Relaxed structures: CaIn2Ir4Sn4

The outermost plane of Sn on both faces of a (001) film of CaIn2Ir4Sn4 was replaced by Si, Ga or Ge. The film has 33 atoms in its cell. They relaxed, at the in-plane lattice that an earlier step gave it.

A (001) film of CaIn2Ir4Sn4, about 14 Å thick (on the ordered crystal's own axes), relaxed in PBEsol:
33
Lattice="6.9545 0 0 0 6.9545 0 0 0 26.581" pbc="T T F"
Sn 5.839 1.115 6.408
Sn 1.115 5.839 6.408
Ir 1.186 1.186 7.806
Ir 5.768 5.768 7.806
Ca 3.477 3.477 8.265
In 3.477 0 8.352
In 0 3.477 8.352
Ir 5.744 1.21 9.254
Ir 1.21 5.744 9.254
Sn 1.221 1.221 10.443
Sn 5.734 5.734 10.443
Sn 4.685 2.269 11.31
Sn 2.269 4.685 11.31
Ir 2.284 2.284 12.521
Ir 4.67 4.67 12.521
Ca 0 0 13.291
In 3.477 0 13.291
In 0 3.477 13.291
Ir 4.67 2.284 14.06
Ir 2.284 4.67 14.06
Sn 2.269 2.269 15.271
Sn 4.685 4.685 15.271
Sn 5.734 1.221 16.138
Sn 1.221 5.734 16.138
Ir 1.21 1.21 17.327
Ir 5.744 5.744 17.327
In 3.477 0 18.229
In 0 3.477 18.229
Ca 3.477 3.477 18.316
Ir 5.768 1.186 18.775
Ir 1.186 5.768 18.775
Sn 1.115 1.115 20.173
Sn 5.839 5.839 20.173

A (001) film of CaIn2Ir4Sn4, about 14 Å thick (on the ordered crystal's own axes), relaxed in r2SCAN:
33
Lattice="6.9545 0 0 0 6.9545 0 0 0 26.581" pbc="T T F"
Sn 5.84 1.115 6.365
Sn 1.115 5.84 6.365
Ir 1.18 1.18 7.78
Ir 5.775 5.775 7.78
Ca 3.477 3.477 8.202
In 3.477 0 8.316
In 0 3.477 8.316
Ir 5.726 1.229 9.239
Ir 1.229 5.726 9.239
Sn 1.212 1.212 10.419
Sn 5.742 5.742 10.419
Sn 4.674 2.28 11.305
Sn 2.28 4.674 11.305
Ir 2.272 2.272 12.512
Ir 4.683 4.683 12.512
Ca 0 0 13.291
In 3.477 0 13.291
In 0 3.477 13.291
Ir 4.683 2.272 14.07
Ir 2.272 4.683 14.07
Sn 2.28 2.28 15.276
Sn 4.674 4.674 15.276
Sn 5.742 1.212 16.162
Sn 1.212 5.742 16.162
Ir 1.229 1.229 17.342
Ir 5.726 5.726 17.342
In 3.477 0 18.265
In 0 3.477 18.265
Ca 3.477 3.477 18.379
Ir 5.775 1.18 18.801
Ir 1.18 5.775 18.801
Sn 1.115 1.115 20.216
Sn 5.84 5.84 20.216

A (001) film of CaIn2Ir4Sn4, about 14 Å thick (on the ordered crystal's own axes), with Si for the outermost Sn, relaxed in PBEsol:
33
Lattice="6.9545 0 0 0 6.9545 0 0 0 26.7662" pbc="T T F"
Si 6.054 0.901 6.944
Si 0.901 6.054 6.944
Ir 1.244 1.244 7.88
Ir 5.711 5.711 7.88
Ca 3.477 3.477 8.252
In 3.477 0 8.429
In 0 3.477 8.429
Ir 5.768 1.186 9.346
Ir 1.186 5.768 9.346
Sn 1.246 1.246 10.527
Sn 5.708 5.708 10.527
Sn 4.681 2.273 11.394
Sn 2.273 4.681 11.394
Ir 2.289 2.289 12.613
Ir 4.665 4.665 12.613
Ca 0 0 13.383
In 3.477 0 13.383
In 0 3.477 13.383
Ir 4.665 2.289 14.153
Ir 2.289 4.665 14.153
Sn 2.273 2.273 15.372
Sn 4.681 4.681 15.372
Sn 5.708 1.246 16.239
Sn 1.246 5.708 16.239
Ir 1.186 1.186 17.42
Ir 5.768 5.768 17.42
In 3.477 0 18.338
In 0 3.477 18.338
Ca 3.477 3.477 18.514
Ir 5.711 1.244 18.887
Ir 1.244 5.711 18.887
Si 0.901 0.901 19.823
Si 6.054 6.054 19.823

A (001) film of CaIn2Ir4Sn4, about 14 Å thick (on the ordered crystal's own axes), with Si for the outermost Sn, relaxed in r2SCAN:
33
Lattice="6.9545 0 0 0 6.9545 0 0 0 26.7662" pbc="T T F"
Si 6.057 0.898 6.922
Si 0.898 6.057 6.922
Ir 1.241 1.241 7.852
Ir 5.713 5.713 7.852
Ca 3.477 3.477 8.142
In 3.477 0 8.386
In 0 3.477 8.386
Ir 5.763 1.192 9.336
Ir 1.192 5.763 9.336
Sn 1.249 1.249 10.501
Sn 5.706 5.706 10.501
Sn 4.674 2.281 11.387
Sn 2.281 4.674 11.387
Ir 2.28 2.28 12.602
Ir 4.675 4.675 12.602
Ca 0 0 13.383
In 3.477 0 13.383
In 0 3.477 13.383
Ir 4.675 2.28 14.164
Ir 2.28 4.675 14.164
Sn 2.281 2.281 15.379
Sn 4.674 4.674 15.379
Sn 5.706 1.249 16.265
Sn 1.249 5.706 16.265
Ir 1.192 1.192 17.43
Ir 5.763 5.763 17.43
In 3.477 0 18.38
In 0 3.477 18.38
Ca 3.477 3.477 18.624
Ir 5.713 1.241 18.914
Ir 1.241 5.713 18.914
Si 0.898 0.898 19.844
Si 6.057 6.057 19.844

A (001) film of CaIn2Ir4Sn4, about 14 Å thick (on the ordered crystal's own axes), with Ga for the outermost Sn, relaxed in PBEsol:
33
Lattice="6.9545 0 0 0 6.9545 0 0 0 26.7662" pbc="T T F"
Ga 5.992 0.962 6.864
Ga 0.962 5.992 6.864
Ir 1.293 1.293 7.856
Ir 5.661 5.661 7.856
In 3.477 0 8.41
In 0 3.477 8.41
Ca 3.477 3.477 8.373
Ir 5.801 1.153 9.391
Ir 1.153 5.801 9.391
Sn 1.255 1.255 10.527
Sn 5.7 5.7 10.527
Sn 4.702 2.252 11.405
Sn 2.252 4.702 11.405
Ir 2.301 2.301 12.605
Ir 4.654 4.654 12.605
Ca 0 0 13.383
In 3.477 0 13.383
In 0 3.477 13.383
Ir 4.654 2.301 14.162
Ir 2.301 4.654 14.162
Sn 2.252 2.252 15.361
Sn 4.702 4.702 15.361
Sn 5.7 1.255 16.239
Sn 1.255 5.7 16.239
Ir 1.153 1.153 17.375
Ir 5.801 5.801 17.375
In 3.477 0 18.356
In 0 3.477 18.356
Ca 3.477 3.477 18.393
Ir 5.661 1.293 18.91
Ir 1.293 5.661 18.91
Ga 0.962 0.962 19.902
Ga 5.992 5.992 19.902

A (001) film of CaIn2Ir4Sn4, about 14 Å thick (on the ordered crystal's own axes), with Ga for the outermost Sn, relaxed in r2SCAN:
33
Lattice="6.9545 0 0 0 6.9545 0 0 0 26.7662" pbc="T T F"
Ga 5.993 0.961 6.847
Ga 0.961 5.993 6.847
Ir 1.293 1.293 7.827
Ir 5.661 5.661 7.827
Ca 3.477 3.477 8.321
In 3.477 0 8.361
In 0 3.477 8.361
Ir 5.786 1.169 9.38
Ir 1.169 5.786 9.38
Sn 1.25 1.25 10.501
Sn 5.705 5.705 10.501
Sn 4.694 2.26 11.404
Sn 2.26 4.694 11.404
Ir 2.29 2.29 12.593
Ir 4.665 4.665 12.593
Ca 0 0 13.383
In 3.477 0 13.383
In 0 3.477 13.383
Ir 4.665 2.29 14.173
Ir 2.29 4.665 14.173
Sn 2.26 2.26 15.363
Sn 4.694 4.694 15.363
Sn 5.705 1.25 16.265
Sn 1.25 5.705 16.265
Ir 1.169 1.169 17.386
Ir 5.786 5.786 17.386
In 3.477 0 18.406
In 0 3.477 18.406
Ca 3.477 3.477 18.445
Ir 5.661 1.293 18.939
Ir 1.293 5.661 18.939
Ga 0.961 0.961 19.92
Ga 5.993 5.993 19.92

A (001) film of CaIn2Ir4Sn4, about 14 Å thick (on the ordered crystal's own axes), with Ge for the outermost Sn, relaxed in PBEsol:
33
Lattice="6.9545 0 0 0 6.9545 0 0 0 26.7662" pbc="T T F"
Ge 5.93 1.024 6.727
Ge 1.024 5.93 6.727
Ir 1.148 1.148 7.908
Ir 5.807 5.807 7.908
Ca 3.477 3.477 8.345
In 3.477 0 8.436
In 0 3.477 8.436
Ir 5.697 1.258 9.32
Ir 1.258 5.697 9.32
Sn 1.191 1.191 10.543
Sn 5.764 5.764 10.543
Sn 4.668 2.286 11.405
Sn 2.286 4.668 11.405
Ir 2.273 2.273 12.618
Ir 4.681 4.681 12.618
Ca 0 0 13.383
In 3.477 0 13.383
In 0 3.477 13.383
Ir 4.681 2.273 14.148
Ir 2.273 4.681 14.148
Sn 2.286 2.286 15.362
Sn 4.668 4.668 15.362
Sn 5.764 1.191 16.223
Sn 1.191 5.764 16.223
Ir 1.258 1.258 17.446
Ir 5.697 5.697 17.446
In 3.477 0 18.331
In 0 3.477 18.331
Ca 3.477 3.477 18.421
Ir 5.807 1.148 18.859
Ir 1.148 5.807 18.859
Ge 1.024 1.024 20.039
Ge 5.93 5.93 20.039

A (001) film of CaIn2Ir4Sn4, about 14 Å thick (on the ordered crystal's own axes), with Ge for the outermost Sn, relaxed in r2SCAN:
33
Lattice="6.9545 0 0 0 6.9545 0 0 0 26.7662" pbc="T T F"
Ge 5.92 1.034 6.696
Ge 1.034 5.92 6.696
Ir 1.132 1.132 7.88
Ir 5.822 5.822 7.88
Ca 3.477 3.477 8.269
In 3.477 0 8.404
In 0 3.477 8.404
Ir 5.677 1.278 9.304
Ir 1.278 5.677 9.304
Sn 1.181 1.181 10.519
Sn 5.773 5.773 10.519
Sn 4.656 2.298 11.399
Sn 2.298 4.656 11.399
Ir 2.261 2.261 12.609
Ir 4.694 4.694 12.609
Ca 0 0 13.383
In 3.477 0 13.383
In 0 3.477 13.383
Ir 4.694 2.261 14.157
Ir 2.261 4.694 14.157
Sn 2.298 2.298 15.367
Sn 4.656 4.656 15.367
Sn 5.773 1.181 16.247
Sn 1.181 5.773 16.247
Ir 1.278 1.278 17.462
Ir 5.677 5.677 17.462
In 3.477 0 18.362
In 0 3.477 18.362
Ca 3.477 3.477 18.497
Ir 5.822 1.132 18.886
Ir 1.132 5.822 18.886
Ge 1.034 1.034 20.07
Ge 5.92 5.92 20.07
